Relaxed structures from a DFT study of SiF3CH3 adsorbed on W(110)

They can include metastable forms and reference structures, such as a clean host or a free molecule. Learned potentials proposed many of the starting structures, and made any amorphous part.

A slab (CF3H3SiW64), relaxed in rev-vdW-DF2 with the first 32 atoms held:
72
Lattice="10.9878 0 0 -3.6626 10.3594 0 0 0 27.5" pbc="T T F"
W 0 0 6
W 2.747 0 6
W 5.494 0 6
W 8.241 0 6
W -0.916 2.59 6
W 1.831 2.59 6
W 4.578 2.59 6
W 7.325 2.59 6
W -1.831 5.18 6
W 0.916 5.18 6
W 3.663 5.18 6
W 6.41 5.18 6
W -2.747 7.769 6
W 0 7.769 6
W 2.747 7.769 6
W 5.494 7.769 6
W 0.916 1.295 8.243
W 3.663 1.295 8.243
W 6.41 1.295 8.243
W 9.156 1.295 8.243
W 0 3.885 8.243
W 2.747 3.885 8.243
W 5.494 3.885 8.243
W 8.241 3.885 8.243
W -0.916 6.475 8.243
W 1.831 6.475 8.243
W 4.578 6.475 8.243
W 7.325 6.475 8.243
W -1.831 9.064 8.243
W 0.916 9.064 8.243
W 3.663 9.064 8.243
W 6.41 9.064 8.243
W 0.001 0.001 10.49
W 2.748 0.001 10.49
W 5.493 0 10.488
W 8.241 -0.001 10.489
W -0.916 2.59 10.488
W 1.833 2.591 10.492
W 4.575 2.589 10.491
W 7.326 2.589 10.487
W -1.831 5.181 10.488
W 0.916 5.179 10.488
W 3.66 5.178 10.491
W 6.41 5.18 10.487
W -2.746 7.771 10.49
W 0 7.769 10.487
W 2.747 7.77 10.488
W 5.493 7.769 10.49
W 5.503 3.891 12.646
W 0.908 1.289 12.65
W 3.664 1.29 12.663
W 6.414 1.298 12.652
W 9.155 1.294 12.658
W -0.006 3.882 12.651
W 2.747 3.89 12.671
W 8.241 3.884 12.658
W -0.916 6.472 12.657
W 1.831 6.482 12.651
W 4.581 6.479 12.657
W 7.325 6.473 12.66
W -1.833 9.06 12.656
W 0.916 9.061 12.653
W 3.663 9.066 12.659
W 6.409 9.063 12.661
F 2.745 3.837 15.555
F 3.61 1.424 15.719
H 5.874 3.554 15.698
Si 3.651 2.851 16.441
C 5.355 3.48 16.668
H 5.339 4.478 17.129
H 5.931 2.802 17.313
F 2.884 2.679 17.823

A slab (CF3H3SiW64), relaxed in rev-vdW-DF2 with the first 32 atoms held:
72
Lattice="10.9878 0 0 -3.6626 10.3594 0 0 0 27.5" pbc="T T F"
W 0 0 6
W 2.747 0 6
W 5.494 0 6
W 8.241 0 6
W -0.916 2.59 6
W 1.831 2.59 6
W 4.578 2.59 6
W 7.325 2.59 6
W -1.831 5.18 6
W 0.916 5.18 6
W 3.663 5.18 6
W 6.41 5.18 6
W -2.747 7.769 6
W 0 7.769 6
W 2.747 7.769 6
W 5.494 7.769 6
W 0.916 1.295 8.243
W 3.663 1.295 8.243
W 6.41 1.295 8.243
W 9.156 1.295 8.243
W 0 3.885 8.243
W 2.747 3.885 8.243
W 5.494 3.885 8.243
W 8.241 3.885 8.243
W -0.916 6.475 8.243
W 1.831 6.475 8.243
W 4.578 6.475 8.243
W 7.325 6.475 8.243
W -1.831 9.064 8.243
W 0.916 9.064 8.243
W 3.663 9.064 8.243
W 6.41 9.064 8.243
W 0.001 -0.001 10.488
W 5.494 0 10.487
W 8.241 0.001 10.488
W -0.916 2.59 10.487
W 1.832 2.59 10.488
W 4.578 2.589 10.49
W 7.326 2.591 10.49
W -1.83 5.181 10.491
W 0.915 5.18 10.488
W 3.663 5.179 10.488
W 6.41 5.181 10.489
W -2.745 7.771 10.492
W -0.003 7.768 10.491
W 2.748 7.769 10.487
W 5.494 7.77 10.488
W -0.917 10.358 10.491
W 7.317 6.469 12.65
W 0.925 9.07 12.647
W 0.916 1.301 12.652
W 3.665 1.299 12.657
W 6.409 1.293 12.66
W 9.156 1.292 12.657
W 0.001 3.881 12.652
W 2.747 3.887 12.659
W 5.493 3.883 12.66
W 8.238 3.88 12.656
W -0.915 6.47 12.666
W 1.837 6.477 12.651
W 4.577 6.474 12.658
W -1.83 9.071 12.668
W 3.663 9.064 12.658
W 6.405 9.062 12.652
F -0.989 6.557 15.649
F -1.786 8.998 15.615
H 1.328 8.634 15.711
Si -0.903 7.946 16.442
C 0.822 8.511 16.682
H 0.844 9.475 17.21
H 1.388 7.774 17.271
F -1.66 7.721 17.82

A slab (CF3H3SiW64), relaxed in rev-vdW-DF2 with the first 32 atoms held:
72
Lattice="10.9878 0 0 -3.6626 10.3594 0 0 0 27.5" pbc="T T F"
W 0 0 6
W 2.747 0 6
W 5.494 0 6
W 8.241 0 6
W -0.916 2.59 6
W 1.831 2.59 6
W 4.578 2.59 6
W 7.325 2.59 6
W -1.831 5.18 6
W 0.916 5.18 6
W 3.663 5.18 6
W 6.41 5.18 6
W -2.747 7.769 6
W 0 7.769 6
W 2.747 7.769 6
W 5.494 7.769 6
W 0.916 1.295 8.243
W 3.663 1.295 8.243
W 6.41 1.295 8.243
W 9.156 1.295 8.243
W 0 3.885 8.243
W 2.747 3.885 8.243
W 5.494 3.885 8.243
W 8.241 3.885 8.243
W -0.916 6.475 8.243
W 1.831 6.475 8.243
W 4.578 6.475 8.243
W 7.325 6.475 8.243
W -1.831 9.064 8.243
W 0.916 9.064 8.243
W 3.663 9.064 8.243
W 6.41 9.064 8.243
W -0.001 0.001 10.487
W 2.75 0.002 10.491
W 8.241 0 10.488
W -0.916 2.591 10.489
W 1.832 2.59 10.488
W 4.577 2.589 10.491
W 7.325 2.589 10.489
W -1.831 5.181 10.49
W 0.915 5.18 10.488
W 3.663 5.18 10.487
W 6.409 5.178 10.49
W -2.747 7.769 10.487
W 0.002 7.771 10.491
W 2.746 7.77 10.488
W 5.494 7.769 10.488
W 1.829 10.358 10.492
W -1.84 9.059 12.646
W 0.91 1.292 12.652
W 3.661 1.3 12.665
W 6.417 1.301 12.65
W 9.158 1.296 12.658
W 0 3.883 12.659
W 2.746 3.889 12.652
W 5.496 3.889 12.656
W 8.242 3.886 12.66
W -0.918 6.47 12.657
W 1.831 6.468 12.652
W 4.579 6.477 12.657
W 7.326 6.476 12.66
W 0.915 9.058 12.669
W 3.668 9.067 12.652
W 6.409 9.065 12.658
F 0.897 9.125 15.591
F 3.722 1.192 15.671
H -2.223 9.432 15.709
Si 0 10.148 16.44
C -1.713 9.548 16.679
H -1.713 8.574 17.189
H -2.289 10.263 17.284
F 4.423 0.001 17.819

A slab (CF3H3SiW64), relaxed in rev-vdW-DF2 with the first 32 atoms held:
72
Lattice="10.9878 0 0 -3.6626 10.3594 0 0 0 27.5" pbc="T T F"
W 0 0 6
W 2.747 0 6
W 5.494 0 6
W 8.241 0 6
W -0.916 2.59 6
W 1.831 2.59 6
W 4.578 2.59 6
W 7.325 2.59 6
W -1.831 5.18 6
W 0.916 5.18 6
W 3.663 5.18 6
W 6.41 5.18 6
W -2.747 7.769 6
W 0 7.769 6
W 2.747 7.769 6
W 5.494 7.769 6
W 0.916 1.295 8.243
W 3.663 1.295 8.243
W 6.41 1.295 8.243
W 9.156 1.295 8.243
W 0 3.885 8.243
W 2.747 3.885 8.243
W 5.494 3.885 8.243
W 8.241 3.885 8.243
W -0.916 6.475 8.243
W 1.831 6.475 8.243
W 4.578 6.475 8.243
W 7.325 6.475 8.243
W -1.831 9.064 8.243
W 0.916 9.064 8.243
W 3.663 9.064 8.243
W 6.41 9.064 8.243
W -0.001 0 10.487
W 2.747 0 10.488
W 8.241 0.001 10.49
W -0.915 2.59 10.49
W 1.831 2.59 10.488
W 4.579 2.589 10.489
W 7.326 2.591 10.49
W -1.829 5.181 10.492
W 0.912 5.179 10.491
W 3.664 5.179 10.487
W 6.409 5.18 10.488
W -2.746 7.769 10.489
W -0.002 7.768 10.491
W 2.747 7.77 10.487
W 5.494 7.77 10.488
W 1.831 10.358 10.49
W 1.84 6.48 12.646
W 0.916 1.292 12.653
W 3.663 1.297 12.659
W 6.409 1.293 12.661
W 9.154 1.291 12.656
W 0.001 3.879 12.662
W 2.751 3.887 12.653
W 5.492 3.884 12.659
W 8.233 3.879 12.651
W -0.915 6.48 12.672
W 4.578 6.474 12.658
W 7.319 6.471 12.651
W -1.831 9.072 12.651
W 0.918 9.07 12.657
W 3.662 9.063 12.66
W 6.409 9.062 12.657
F -0.91 6.441 15.537
F -0.085 4.017 15.737
H 2.212 6.109 15.708
Si -0.027 5.451 16.442
C 1.685 6.056 16.674
H 1.683 7.06 17.123
H 2.245 5.377 17.332
F -0.808 5.31 17.819

A slab (CF3H3SiW64), relaxed in rev-vdW-DF2 with the first 32 atoms held:
72
Lattice="10.9878 0 0 -3.6626 10.3594 0 0 0 27.5" pbc="T T F"
W 0 0 6
W 2.747 0 6
W 5.494 0 6
W 8.241 0 6
W -0.916 2.59 6
W 1.831 2.59 6
W 4.578 2.59 6
W 7.325 2.59 6
W -1.831 5.18 6
W 0.916 5.18 6
W 3.663 5.18 6
W 6.41 5.18 6
W -2.747 7.769 6
W 0 7.769 6
W 2.747 7.769 6
W 5.494 7.769 6
W 0.916 1.295 8.243
W 3.663 1.295 8.243
W 6.41 1.295 8.243
W 9.156 1.295 8.243
W 0 3.885 8.243
W 2.747 3.885 8.243
W 5.494 3.885 8.243
W 8.241 3.885 8.243
W -0.916 6.475 8.243
W 1.831 6.475 8.243
W 4.578 6.475 8.243
W 7.325 6.475 8.243
W -1.831 9.064 8.243
W 0.916 9.064 8.243
W 3.663 9.064 8.243
W 6.41 9.064 8.243
W 0 0.001 10.488
W 2.747 -0.001 10.488
W 5.494 0 10.488
W 8.243 0.001 10.491
W 1.832 2.589 10.488
W 4.577 2.591 10.487
W 7.328 2.592 10.491
W 10.07 2.589 10.492
W 0.915 5.179 10.489
W 3.662 5.181 10.488
W 6.411 5.179 10.488
W 9.155 5.179 10.491
W -2.747 7.77 10.487
W -0.001 7.768 10.49
W 2.748 7.771 10.49
W 5.493 7.769 10.488
W 6.401 1.289 12.647
W 0.008 3.89 12.65
W 0.92 1.298 12.653
W 3.662 1.296 12.658
W 9.156 1.288 12.666
W 2.748 3.886 12.658
W 5.488 3.882 12.651
W 8.24 3.889 12.668
W -0.913 6.48 12.655
W 1.833 6.476 12.66
W 4.578 6.473 12.658
W 7.325 6.479 12.652
W -1.831 9.067 12.657
W 0.916 9.066 12.66
W 3.661 9.06 12.658
W 6.41 9.059 12.652
F 8.318 3.822 15.615
F 9.111 1.38 15.654
H 6.002 1.74 15.728
Si 8.227 2.454 16.447
C 6.5 1.9 16.697
H 6.475 0.957 17.261
H 5.931 2.659 17.253
F 8.979 2.722 17.821
